Relaxed point defects in CsScSeS (R3m)

Each is one defect in a periodic cell, named by the atoms that it adds and removes. Nearby atoms may have rearranged, and its site needn't be the most stable one. Unless it was free, the lattice is the bulk crystal's, which may come from another functional.

Sc in place of one S atom (Cs12S11Sc13Se12, charge +1, atomic moments summing to 1.5 μB), relaxed in r2SCAN+rVV10:
48
Lattice="-7.8622 2.2696 -8.0863 -1.9655 -7.9437 -8.0863 -9.8277 1.1348 8.0863" pbc="T T T"
Sc -10.117 -3.147 -12.209
S -5.898 -5.731 -10.652
Sc -8.146 -4.675 -10.728
S -11.89 -2.233 -10.637
S -7.945 -2.219 -10.64
Cs -11.785 -4.563 -8.135
Cs -15.776 -4.532 -8.054
Cs -3.968 -4.539 -8.096
Cs -5.928 -1.151 -8.099
Cs -13.806 -1.145 -8.059
Cs -9.912 -1.147 -8.08
Cs -7.913 2.254 -8.061
Cs -7.833 -4.533 -7.626
Se -4.038 -6.854 -5.423
Se -7.911 -6.845 -5.372
Se -13.729 -3.433 -5.446
Se -9.888 -3.414 -5.381
Se -5.904 -3.388 -5.374
Se -7.966 -0.05 -5.421
Se -11.86 -0.023 -5.412
Se -17.823 -3.464 -5.265
Sc -5.832 0.783 -4.13
Sc -15.6 -2.215 -3.989
Sc -13.737 -5.69 -3.918
Sc -9.876 -5.692 -3.868
Sc -5.965 -5.674 -3.882
Sc -11.809 -2.288 -3.882
Sc -7.913 -2.311 -3.881
Sc -3.936 -2.257 -3.89
Sc -13.798 1.137 -3.879
Sc -9.96 1.075 -3.949
S -5.925 -1.207 -2.554
S -1.987 -1.135 -2.553
S -11.822 2.272 -2.551
S -7.905 -4.555 -2.537
S -11.823 -4.546 -2.536
S -13.774 -1.141 -2.544
S -9.849 -1.138 -2.549
S -15.754 2.262 -2.534
Cs -11.773 0.024 -0.062
Cs -9.864 -3.429 0.032
Cs -7.885 0.029 -0.04
Cs -3.987 -0.039 -0.002
Se -11.817 -2.11 2.581
Se -13.644 1.058 2.579
Se -7.894 -2.229 2.659
Se -9.819 1.152 2.656
Sc -9.847 -1.079 4.169

Sc in place of one S atom (Cs12S11Sc13Se12, charge +3, atomic moments summing to 1.2 μB), relaxed in r2SCAN+rVV10:
48
Lattice="-7.8622 2.2696 -8.0863 -1.9655 -7.9437 -8.0863 -9.8277 1.1348 8.0863" pbc="T T T"
Se -8.043 -4.668 -13.163
Se -11.685 -4.726 -13.113
Sc -9.794 -3.108 -11.853
S -5.715 -5.681 -10.621
S -11.813 -2.213 -10.568
S -7.817 -2.218 -10.556
Cs -2.036 -7.882 -8.069
Cs -11.801 -4.562 -8.091
Cs -7.872 -4.538 -8.08
Cs -3.892 -4.595 -8.019
Cs -15.98 -4.443 -7.951
Cs -9.799 -1.039 -8.011
Se -7.412 -0.075 -5.652
Se -12.163 -0.077 -5.572
Se -13.834 -3.444 -5.474
Se -7.825 -6.784 -5.365
Se -5.828 -3.453 -5.407
Se -9.815 -3.297 -5.406
Sc -11.949 -2.349 -4.069
Sc -5.22 0.958 -4.074
Sc -7.747 -2.217 -4.02
Sc -13.569 -5.68 -3.894
Sc -9.815 -5.598 -3.931
Sc -3.857 -2.297 -3.883
Sc -14.096 1.161 -3.888
Sc -10.84 1.174 -3.903
Sc -5.999 -5.577 -3.795
Sc -15.721 -2.273 -3.836
Sc -8.037 1.403 -3.702
S -9.523 -0.58 -2.731
S -11.729 -4.446 -2.575
S -7.907 -4.407 -2.581
S -13.711 -1.156 -2.617
S -5.843 -1.015 -2.602
S -1.951 -1.108 -2.548
S -15.844 2.339 -2.524
S -12.213 2.379 -2.356
Cs -5.992 -3.433 -0.084
Cs -15.483 -0.08 -0.088
Cs -11.619 -0.106 -0.084
Cs -9.84 -3.378 -0.003
Cs -3.882 0.047 0.037
Cs -7.715 -0.031 0.153
Se -13.379 0.998 2.519
Se -11.779 -2.254 2.665
Se -7.995 -2.333 2.676
Se -9.741 1.145 2.655
Sc -9.853 -1.081 4.225

Sc in place of one S atom (Cs12S11Sc13Se12, charge +5), relaxed in r2SCAN+rVV10:
48
Lattice="-7.8622 2.2696 -8.0863 -1.9655 -7.9437 -8.0863 -9.8277 1.1348 8.0863" pbc="T T T"
Se -11.725 -4.568 -13.304
Sc -9.884 -5.687 -12.163
Sc -9.759 -2.707 -12.034
S -5.83 -5.685 -10.594
S -11.748 -2.249 -10.63
S -7.85 -2.192 -10.595
Cs -15.759 -4.522 -8.053
Cs -11.826 -4.481 -7.972
Cs -7.843 -4.527 -7.984
Cs -3.926 -4.526 -8.044
Cs -9.809 -1.078 -8.038
Cs -5.898 -1.114 -8.042
Se -12.103 -0.164 -5.521
Se -7.831 -6.805 -5.388
Se -13.832 -3.422 -5.375
Se -9.821 -3.36 -5.388
Se -5.895 -3.384 -5.356
Se -15.79 -0.035 -5.373
Se -7.866 0.097 -5.203
Se -17.784 -3.445 -5.129
Sc -10.47 0.772 -4
Sc -13.594 -5.669 -3.854
Sc -9.814 -5.653 -3.921
Sc -11.871 -2.406 -3.876
Sc -5.272 0.867 -3.945
Sc -13.927 1.159 -3.874
Sc -6.01 -5.621 -3.843
Sc -7.886 -2.379 -3.839
Sc -3.93 -2.255 -3.835
Sc -15.605 -2.192 -3.771
S -9.863 -1.148 -2.573
S -1.95 -1.114 -2.551
S -11.826 2.265 -2.575
S -11.748 -4.543 -2.516
S -7.885 -4.542 -2.521
S -13.748 -1.113 -2.502
S -5.868 -1.087 -2.54
S -15.717 2.329 -2.515
Cs -11.793 -6.796 -0.082
Cs -11.721 0.054 -0.097
Cs -9.842 -3.427 0.034
Cs -5.982 -3.445 -0.042
Cs -3.885 0.004 0.048
Cs -7.835 -0.05 0.12
Se -11.765 -1.986 2.57
Se -13.515 1.041 2.569
Se -9.775 1.18 2.661
Sc -9.751 -0.974 4.231

Sc in place of one S atom (Cs12S11Sc13Se12, charge -1), loosely relaxed in r2SCAN+rVV10:
48
Lattice="-7.8622 2.2696 -8.0863 -1.9655 -7.9437 -8.0863 -9.8277 1.1348 8.0863" pbc="T T T"
Cs -9.84 -5.661 -16.147
Se -11.674 -4.603 -13.284
Sc -9.822 -2.935 -12.038
Sc -9.807 -5.812 -11.567
S -5.79 -5.695 -10.608
S -11.812 -2.184 -10.608
S -7.845 -2.173 -10.598
Cs -11.823 -4.521 -8.096
Cs -7.833 -4.545 -8.088
Cs -9.82 -1.117 -8.064
Cs -5.902 -1.097 -8.059
Cs -3.921 -4.562 -8.042
Cs -15.8 -4.487 -8.048
Se -12.013 -0.092 -5.574
Se -7.838 -6.806 -5.434
Se -13.799 -3.419 -5.425
Se -9.818 -3.385 -5.448
Se -5.879 -3.389 -5.434
Se -7.876 0.077 -5.263
Se -17.797 -3.473 -5.229
Sc -10.321 0.909 -3.954
Sc -5.428 0.907 -3.989
Sc -13.654 -5.667 -3.903
Sc -9.804 -5.653 -3.94
Sc -5.902 -5.665 -3.892
Sc -11.847 -2.324 -3.912
Sc -7.857 -2.311 -3.898
Sc -3.906 -2.239 -3.904
Sc -13.85 1.127 -3.903
Sc -15.724 -2.275 -3.846
S -7.878 -4.543 -2.564
S -9.866 -1.207 -2.567
S -11.768 -4.541 -2.53
S -13.79 -1.155 -2.53
S -5.85 -1.164 -2.528
S -1.938 -1.112 -2.544
S -15.747 2.314 -2.522
S -11.95 2.287 -2.529
Cs -6.003 -3.45 -0.061
Cs -11.709 0.037 -0.127
Cs -9.829 -3.462 0.023
Cs -3.872 0.028 0.034
Cs -7.822 -0.053 0.051
Se -13.541 1.077 2.524
Se -11.772 -2.085 2.555
Se -9.763 1.172 2.635
Se -7.914 -2.3 2.686
Sc -9.781 -1.044 4.188

Sc in place of one S atom (Cs12S11Sc13Se12, charge +2, atomic moments summing to 0.5 μB), loosely relaxed in r2SCAN+rVV10:
48
Lattice="-7.8622 2.2696 -8.0863 -1.9655 -7.9437 -8.0863 -9.8277 1.1348 8.0863" pbc="T T T"
Se -11.693 -4.692 -13.151
Se -8.026 -4.643 -13.186
Sc -9.807 -3.132 -11.867
S -5.698 -5.652 -10.601
S -11.82 -2.2 -10.573
S -7.815 -2.216 -10.562
Cs -2.022 -7.893 -8.059
Cs -11.811 -4.54 -8.09
Cs -7.865 -4.544 -8.102
Cs -3.877 -4.59 -8.007
Cs -9.812 -1.061 -8.033
Cs -15.969 -4.425 -7.936
Se -7.485 -0.1 -5.659
Se -12.138 -0.085 -5.583
Se -13.801 -3.418 -5.453
Se -7.822 -6.796 -5.377
Se -5.828 -3.446 -5.424
Se -9.811 -3.343 -5.436
Sc -11.861 -2.301 -4.032
Sc -7.775 -2.237 -4.019
Sc -5.268 0.999 -4.012
Sc -13.579 -5.658 -3.902
Sc -9.807 -5.616 -3.926
Sc -3.878 -2.277 -3.895
Sc -14.043 1.152 -3.886
Sc -10.795 1.183 -3.887
Sc -5.971 -5.58 -3.815
Sc -15.703 -2.26 -3.848
Sc -8.06 1.347 -3.661
S -9.622 -0.757 -2.748
S -11.717 -4.458 -2.57
S -7.909 -4.429 -2.58
S -13.692 -1.148 -2.598
S -1.951 -1.102 -2.556
S -5.874 -1.036 -2.592
S -15.826 2.331 -2.523
S -12.197 2.409 -2.345
Cs -6.003 -3.433 -0.083
Cs -15.486 -0.074 -0.077
Cs -11.636 -0.074 -0.068
Cs -9.836 -3.349 -0.018
Cs -3.885 0.038 0.035
Cs -7.739 -0.014 0.115
Se -13.421 1.024 2.533
Se -7.98 -2.317 2.671
Se -11.776 -2.242 2.672
Se -9.746 1.143 2.657
Sc -9.837 -1.086 4.228

Sc in place of one S atom (Cs12S11Sc13Se12, charge +4, atomic moments summing to 0.8 μB), relaxed in r2SCAN+rVV10:
48
Lattice="-7.8622 2.2696 -8.0863 -1.9655 -7.9437 -8.0863 -9.8277 1.1348 8.0863" pbc="T T T"
Se -11.597 -4.791 -12.966
Se -8.102 -4.732 -13.041
Sc -9.815 -2.993 -11.93
S -5.634 -5.632 -10.552
S -11.819 -2.183 -10.616
S -7.866 -2.216 -10.563
Cs -2.041 -7.884 -8.07
Cs -11.856 -4.553 -8.066
Cs -9.932 -1.078 -8.073
Cs -3.857 -4.584 -7.992
Cs -7.834 -4.491 -8.019
Cs -15.997 -4.411 -7.95
Se -7.603 -0.235 -5.82
Se -12.164 -0.067 -5.551
Se -13.845 -3.428 -5.458
Se -7.814 -6.784 -5.366
Se -5.815 -3.453 -5.399
Se -9.851 -3.341 -5.431
Sc -11.931 -2.344 -4.057
Sc -7.808 -2.293 -4.063
Sc -5.053 1.044 -4.012
Sc -13.506 -5.667 -3.891
Sc -9.811 -5.611 -3.925
Sc -3.88 -2.244 -3.923
Sc -10.804 1.109 -3.856
Sc -14.079 1.163 -3.882
Sc -5.998 -5.606 -3.79
Sc -15.696 -2.245 -3.807
Sc -7.902 1.138 -3.843
S -5.991 -0.833 -2.671
S -9.526 -0.676 -2.718
S -11.71 -4.442 -2.566
S -7.9 -4.431 -2.582
S -13.702 -1.161 -2.615
S -1.984 -1.09 -2.557
S -15.832 2.347 -2.516
S -12.208 2.365 -2.354
Cs -5.995 -3.375 -0.102
Cs -15.445 -0.066 -0.109
Cs -11.617 -0.09 -0.098
Cs -9.831 -3.348 -0.038
Cs -3.867 0.052 0.066
Cs -7.742 -0.036 0.207
Se -13.367 1.026 2.492
Se -11.764 -2.186 2.645
Se -9.738 1.144 2.65
Se -8.007 -2.34 2.698
Sc -9.835 -1.044 4.25

Sc in place of one Se atom (Cs12S12Sc13Se11, charge +1), relaxed in r2SCAN+rVV10:
48
Lattice="-7.8622 2.2696 -8.0863 -1.9655 -7.9437 -8.0863 -9.8277 1.1348 8.0863" pbc="T T T"
Sc -7.901 -5.906 -13.852
Sc -9.829 -3.346 -11.965
S -11.787 -2.261 -10.676
S -7.871 -2.245 -10.699
S -9.853 -5.62 -10.597
S -5.841 -5.606 -10.576
Cs -15.543 -4.487 -8.351
Cs -11.779 -4.506 -8.08
Cs -7.869 -4.481 -8.064
Cs -9.794 -1.085 -8.111
Cs -13.738 -1.188 -8.035
Se -7.851 -6.786 -5.459
Se -3.812 -6.813 -5.48
Se -13.864 -3.406 -5.452
Se -5.888 -3.361 -5.473
Se -9.835 -3.344 -5.452
Se -11.765 0.016 -5.443
Se -7.751 0.122 -5.384
Sc -5.846 -5.661 -3.987
Sc -9.833 -5.647 -3.975
Sc -13.772 1.148 -3.971
Sc -13.742 -5.602 -3.933
Sc -7.858 -2.307 -3.918
Sc -3.948 -2.313 -3.93
Sc -15.707 -2.205 -3.862
Sc -11.804 -2.234 -3.943
Sc -9.827 1.173 -3.921
Sc -5.872 0.991 -3.292
S -2.023 -1.122 -2.673
S -11.772 2.288 -2.65
S -11.787 -4.486 -2.621
S -7.842 -4.538 -2.649
S -13.744 -1.093 -2.591
S -9.82 -1.128 -2.608
S -15.723 2.311 -2.612
S -5.895 -1.357 -2.449
Cs -15.723 0.007 -0.104
Cs -9.81 -3.513 -0.001
Cs -13.726 -3.353 0
Cs -11.826 0.032 -0.007
Cs -7.91 -0.031 0.038
Cs -3.94 0.003 0.037
Se -11.774 -2.255 2.624
Se -7.889 -2.282 2.633
Se -9.861 1.174 2.63
Se -13.879 1.292 2.702
Sc -9.832 -1.103 4.123
Cs -10.046 1.187 7.785

Sc in place of one Se atom (Cs12S12Sc13Se11, charge +3, atomic moments summing to 1.2 μB), loosely relaxed in r2SCAN+rVV10:
48
Lattice="-7.8622 2.2696 -8.0863 -1.9655 -7.9437 -8.0863 -9.8277 1.1348 8.0863" pbc="T T T"
Se -11.505 -4.426 -13.448
Sc -8.652 -3.822 -13.178
Sc -10.367 -3.146 -11.346
S -9.629 -5.535 -10.878
S -7.905 -2.529 -10.854
S -5.83 -5.73 -10.714
Cs -5.91 -1.205 -8.154
Cs -7.792 -4.61 -8.097
Cs -15.715 -4.53 -8.132
Cs -11.797 -4.615 -8.033
Cs -9.781 -1.138 -8.025
Se -7.839 -6.876 -5.469
Se -13.706 -3.45 -5.457
Se -9.783 -3.434 -5.478
Se -5.875 -3.42 -5.451
Se -11.735 0.016 -5.45
Se -7.747 0.097 -5.487
Se -15.863 -0.219 -5.413
Sc -13.698 -5.734 -3.953
Sc -9.828 -5.722 -3.972
Sc -11.691 -2.286 -3.985
Sc -7.848 -2.263 -3.992
Sc -9.76 1.13 -3.983
Sc -6.038 -5.644 -3.925
Sc -4.005 -2.224 -3.912
Sc -5.753 0.953 -3.87
Sc -13.686 1.122 -3.931
Sc -15.401 -2.319 -3.803
S -11.759 -4.566 -2.641
S -7.911 -4.539 -2.631
S -1.955 -1.227 -2.616
S -13.62 -1.134 -2.56
S -9.756 -1.101 -2.642
S -15.686 2.19 -2.629
S -11.734 2.28 -2.635
S -5.895 -1.149 -2.547
S -4.366 -4.326 -2.328
Cs -9.832 -3.323 -0.256
Cs -13.752 -3.417 -0.045
Cs -11.766 -0.045 -0.003
Cs -7.832 0.03 -0.044
Cs -3.817 -0.004 0.006
Cs -6.019 -3.296 0.16
Se -9.811 1.037 2.629
Se -13.721 1.097 2.603
Se -11.798 -2.478 2.747
Sc -9.801 -1.171 4.156
Cs -9.807 1.081 7.867

Sc in place of one Se atom (Cs12S12Sc13Se11, charge +5), relaxed in r2SCAN+rVV10:
48
Lattice="-7.8622 2.2696 -8.0863 -1.9655 -7.9437 -8.0863 -9.8277 1.1348 8.0863" pbc="T T T"
Sc -7.745 -4.589 -12.04
Sc -10.38 -3.153 -11.963
S -9.635 -5.588 -10.976
S -7.829 -2.48 -10.963
S -6.025 -5.629 -10.822
Cs -15.712 -4.59 -8.23
Cs -11.79 -4.549 -8.127
Cs -5.916 -1.169 -8.136
Cs -9.806 -1.144 -8.142
Cs -7.867 -4.54 -8.013
Cs -13.821 -1.212 -8.002
Se -7.9 -6.8 -5.506
Se -3.924 -6.806 -5.49
Se -9.865 -3.446 -5.498
Se -5.905 -3.418 -5.474
Se -11.795 -0.019 -5.499
Se -7.853 -0.032 -5.481
Se -13.84 -3.408 -5.412
Sc -13.675 -5.726 -3.969
Sc -6.04 -5.67 -3.995
Sc -7.937 -2.437 -3.993
Sc -11.641 -2.271 -3.952
Sc -3.937 -2.3 -3.998
Sc -9.924 1.066 -4.049
Sc -13.665 1.286 -3.969
Sc -9.851 -5.691 -3.938
Sc -15.125 -1.866 -3.826
Sc -5.973 0.445 -3.828
S -1.968 -1.16 -2.653
S -7.915 -4.59 -2.611
S -11.825 -4.536 -2.631
S -9.771 -1.117 -2.638
S -15.733 2.237 -2.636
S -11.724 2.3 -2.642
S -4.153 -4.448 -2.51
S -5.925 -1.461 -2.488
S -13.458 -0.945 -2.492
Cs -13.786 -3.41 -0.053
Cs -9.84 -3.384 -0.128
Cs -11.724 0.04 0.036
Cs -7.86 0.021 -0.049
Cs -3.923 -0.017 -0.035
Se -11.789 -2.328 2.622
Se -7.843 -2.249 2.636
Se -13.832 1.175 2.648
Se -9.828 1.153 2.596
Sc -9.81 -1.016 4.079
Cs -9.829 1.134 7.962

Sc in place of one Se atom (Cs12S12Sc13Se11, charge -1), loosely relaxed in r2SCAN+rVV10:
48
Lattice="-7.8622 2.2696 -8.0863 -1.9655 -7.9437 -8.0863 -9.8277 1.1348 8.0863" pbc="T T T"
Sc -7.888 -4.471 -12.559
Sc -10.242 -3.175 -11.905
S -9.69 -5.583 -10.867
S -6.058 -5.581 -10.906
S -7.838 -2.416 -10.87
S -11.998 -2.197 -10.553
Cs -11.753 -4.583 -8.139
Cs -3.979 -4.564 -8.14
Cs -15.727 -4.539 -8.111
Cs -7.842 -4.541 -8.123
Cs -9.804 -1.175 -8.13
Cs -13.832 -1.175 -8.007
Se -7.887 -6.809 -5.476
Se -3.975 -6.786 -5.472
Se -13.657 -3.419 -5.476
Se -9.813 -3.445 -5.487
Se -5.911 -3.421 -5.465
Se -11.76 0.019 -5.473
Se -7.86 -0.05 -5.488
Sc -13.769 -5.68 -3.952
Sc -9.809 1.142 -3.981
Sc -9.848 -5.689 -3.916
Sc -5.985 -5.68 -3.943
Sc -7.899 -2.359 -3.94
Sc -11.704 -2.267 -3.937
Sc -3.948 -2.283 -3.924
Sc -15.287 -2.046 -3.873
Sc -13.701 1.186 -3.94
Sc -5.891 0.687 -3.848
S -7.92 -4.57 -2.565
S -11.819 -4.537 -2.574
S -9.778 -1.12 -2.601
S -1.977 -1.145 -2.564
S -15.74 2.249 -2.565
S -11.762 2.29 -2.581
S -5.911 -1.328 -2.477
S -13.546 -1.04 -2.459
Cs -9.855 -3.403 -0.061
Cs -3.923 0.025 -0.056
Cs -11.786 -6.782 -0.036
Cs -15.736 -0.02 -0.047
Cs -11.7 0.037 0.023
Cs -7.873 0.045 -0.043
Se -11.811 -2.263 2.606
Se -7.843 -2.217 2.627
Se -13.751 1.09 2.597
Se -9.827 1.136 2.652
Sc -9.83 -1.114 4.14

Sc in place of one Se atom (Cs12S12Sc13Se11, charge +4, atomic moments summing to 0.5 μB), relaxed in r2SCAN+rVV10:
48
Lattice="-7.8622 2.2696 -8.0863 -1.9655 -7.9437 -8.0863 -9.8277 1.1348 8.0863" pbc="T T T"
Sc -10.198 -3.222 -12.182
S -9.86 -5.702 -10.888
S -5.856 -5.709 -10.858
S -7.866 -2.241 -10.863
Sc -7.857 -4.549 -10.597
Cs -15.745 -4.546 -8.182
Cs -11.774 -4.545 -8.191
Cs -9.842 -1.143 -8.171
Cs -7.846 -4.554 -7.577
Se -3.976 -6.84 -5.534
Se -13.727 -3.441 -5.536
Se -11.835 -0.035 -5.517
Se -7.906 -0.035 -5.537
Se -7.877 -6.866 -5.446
Se -9.869 -3.406 -5.449
Se -5.861 -3.394 -5.426
Sc -15.353 -2.075 -4.097
Sc -5.917 0.714 -4.103
Sc -9.975 1.043 -4.054
Sc -13.616 -5.733 -4.041
Sc -5.97 -5.69 -3.96
Sc -11.738 -2.281 -3.96
Sc -7.901 -2.341 -3.964
Sc -3.899 -2.258 -3.995
Sc -13.735 1.165 -3.956
Sc -9.825 -5.683 -3.929
S -1.933 -1.13 -2.67
S -11.806 -4.555 -2.64
S -7.873 -4.556 -2.619
S -3.99 -4.504 -2.624
S -5.886 -1.214 -2.628
S -13.692 -1.114 -2.614
S -9.819 -1.138 -2.644
S -15.735 2.247 -2.638
S -11.789 2.262 -2.641
Cs -11.773 -6.801 -0.091
Cs -13.778 -3.405 -0.083
Cs -9.839 -3.427 -0.099
Cs -5.901 -3.418 -0.063
Cs -15.725 -0.042 -0.084
Cs -11.763 0.007 -0.089
Cs -7.845 -0.005 -0.104
Cs -3.927 -0.032 -0.084
Se -13.727 1.13 2.55
Se -9.772 1.154 2.536
Se -11.774 -2.254 2.551
Se -7.872 -2.247 2.557
Sc -9.799 -1.003 4.046

Sc in place of one Cs atom (Cs11S12Sc13Se12, charge +2), loosely relaxed in r2SCAN+rVV10:
48
Lattice="-7.8622 2.2696 -8.0863 -1.9655 -7.9437 -8.0863 -9.8277 1.1348 8.0863" pbc="T T T"
Sc -9.827 -3.441 -12.007
S -5.887 -5.678 -10.669
S -11.799 -2.267 -10.66
S -7.862 -2.261 -10.667
S -9.83 -5.675 -10.635
Cs -11.795 -4.547 -8.079
Cs -7.87 -4.543 -8.108
Cs -9.807 -1.141 -8.057
Cs -15.714 -4.541 -8.024
Cs -3.938 -4.536 -8.036
Cs -5.898 -1.144 -8.036
Se -3.889 -6.836 -5.454
Se -17.732 -3.428 -5.469
Se -7.865 0.05 -5.451
Se -7.854 -6.85 -5.41
Se -13.729 -3.365 -5.393
Se -9.859 -3.374 -5.41
Se -5.937 -3.427 -5.417
Se -15.678 0.013 -5.392
Se -11.783 0.008 -5.435
Sc -13.877 -5.607 -4.046
Sc -9.695 -5.597 -4.041
Sc -5.864 -5.714 -3.904
Sc -15.769 -2.294 -3.913
Sc -4.068 -2.346 -3.943
Sc -7.881 -2.222 -3.904
Sc -11.777 -2.142 -3.919
Sc -13.64 1.086 -3.919
Sc -9.778 1.163 -3.904
Sc -5.928 1.154 -3.921
S -7.866 -4.544 -2.59
S -13.748 -1.13 -2.566
S -9.837 -1.134 -2.553
S -5.899 -1.139 -2.572
S -11.793 2.26 -2.552
S -11.793 -4.629 -2.466
S -1.871 -1.079 -2.461
S -15.802 2.32 -2.46
Cs -5.907 -3.409 -0.026
Cs -11.777 0.01 0.019
Cs -7.874 0.002 0.006
Cs -3.93 0.018 0.03
Cs -9.821 -3.403 0.064
Se -11.836 -2.258 2.692
Se -13.772 1.095 2.689
Se -9.819 1.14 2.731
Sc -9.829 -1.27 4.045
Sc -9.82 1.143 6.549

Sc in place of one Cs atom (Cs11S12Sc13Se12, charge +1, atomic moments summing to 0.5 μB), loosely relaxed in r2SCAN+rVV10:
48
Lattice="-7.8622 2.2696 -8.0863 -1.9655 -7.9437 -8.0863 -9.8277 1.1348 8.0863" pbc="T T T"
Se -11.78 -4.556 -13.461
Sc -9.836 -3.444 -11.979
S -5.876 -5.689 -10.663
S -7.863 -2.246 -10.663
S -9.828 -5.673 -10.59
S -11.784 -2.242 -10.623
Cs -11.808 -4.517 -8.079
Cs -7.845 -4.534 -8.103
Cs -9.75 -1.038 -8.051
Cs -3.903 -4.617 -8.034
Cs -15.825 -4.532 -8.027
Cs -5.941 -1.083 -8.035
Se -7.818 -6.846 -5.427
Se -17.722 -3.42 -5.387
Se -13.754 -3.364 -5.419
Se -5.929 -3.426 -5.407
Se -9.836 -3.346 -5.429
Se -15.691 -0.01 -5.414
Se -11.782 0.01 -5.409
Se -7.866 0.026 -5.38
Sc -13.872 -5.611 -4.063
Sc -9.696 -5.598 -4.089
Sc -5.859 -5.703 -3.873
Sc -15.767 -2.295 -3.896
Sc -4.044 -2.331 -3.928
Sc -11.791 -2.172 -3.907
Sc -7.868 -2.219 -3.876
Sc -13.675 1.088 -3.907
Sc -9.78 1.159 -3.876
Sc -5.936 1.151 -3.892
S -11.791 -4.556 -2.564
S -7.885 -4.552 -2.586
S -1.93 -1.114 -2.566
S -15.736 2.287 -2.554
S -13.759 -1.138 -2.55
S -9.851 -1.15 -2.529
S -5.873 -1.136 -2.537
S -11.813 2.251 -2.531
Cs -5.907 -3.403 -0.025
Cs -11.799 -0.006 0.019
Cs -7.853 -0.022 0.009
Cs -3.807 0.014 0.035
Cs -9.871 -3.503 0.06
Se -11.836 -2.275 2.681
Se -13.788 1.107 2.678
Se -9.81 1.145 2.673
Sc -9.832 -1.259 4.028
Sc -9.82 1.148 6.417
